Relaxed crystal structures

BiMnO3 (C2/c), relaxed in PBE:
{"group": "C2/c", "cell": {"a": 9.636, "b": 5.613, "c": 9.785, "beta": 109.21}, "sites": [["Bi", "8f", 0.1348, 0.2078, 0.1296], ["Mn", "4e", 0, 0.2369, 0.75], ["Mn", "4d", 0.25, 0.25, 0.5], ["O", "8f", 0.0901, 0.193, 0.5856], ["O", "8f", 0.1519, 0.5361, 0.369], ["O", "8f", 0.3531, 0.5314, 0.1575]]}

Mn3TiO6 (R3), relaxed in PBE:
{"group": "R3", "cell": {"a": 5.053, "c": 14.216}, "sites": [["Mn", "3a", 0, 0, 0.36], ["Mn", "3a", 0, 0, 0.6408], ["Ti", "3a", 0, 0, 0.1552], ["Mn", "3a", 0, 0, 0.8486], ["O", "9b", 0.3254, 0.0333, 0.251], ["O", "9b", 0.6876, 0.9856, 0.7619]]}

Ni2Mn3O8 (P-1), relaxed in PBE:
{"group": "P-1", "cell": {"a": 5.359, "b": 5.659, "c": 4.902, "alpha": 90.13, "beta": 116.16, "gamma": 72.56}, "sites": [["Mn", "1a", 0, 0, 0], ["Mn", "2i", 0.0303, 0.2505, 0.5227], ["Ni", "2i", 0.4318, 0.377, 0.2074], ["O", "2i", 0.2274, 0.6987, 0.9195], ["O", "2i", 0.2292, 0.1719, 0.943], ["O", "2i", 0.2227, 0.9283, 0.443], ["O", "2i", 0.2422, 0.4457, 0.478]]}

Ni2Mn5O12 (R-3), relaxed in PBE:
{"group": "R-3", "cell": {"a": 4.846, "c": 26.088}, "sites": [["Mn", "3a", 0, 0, 0], ["Mn", "6c", 0, 0, 0.2585], ["Mn", "6c", 0, 0, 0.4153], ["Ni", "6c", 0, 0, 0.1541], ["O", "18f", 0.3259, 0.9928, 0.0409], ["O", "18f", 0.6425, 0.0135, 0.1209]]}

MgMn2O4 (Imma), relaxed in PBE:
{"group": "Imma", "cell": {"a": 5.985, "b": 5.84, "c": 8.469}, "sites": [["Mn", "4e", 0, 0.25, 0.3652], ["Mn", "4a", 0, 0, 0], ["Mg", "4d", 0.25, 0.25, 0.75], ["O", "8h", 0, 0.9872, 0.2241], ["O", "8i", 0.218, 0.25, 0.9987]]}

Ni2Mn3O8 (C2/m), relaxed in PBE:
{"group": "C2/m", "cell": {"a": 9.832, "b": 5.695, "c": 6.4, "beta": 133.61}, "sites": [["Mn", "2b", 0, 0.5, 0], ["Mn", "4e", 0.25, 0.25, 0], ["Ni", "4i", 0.1823, 0, 0.4183], ["O", "4i", 0.9205, 0, 0.2104], ["O", "8j", 0.1949, 0.2702, 0.239], ["O", "4i", 0.9303, 0.5, 0.2115]]}
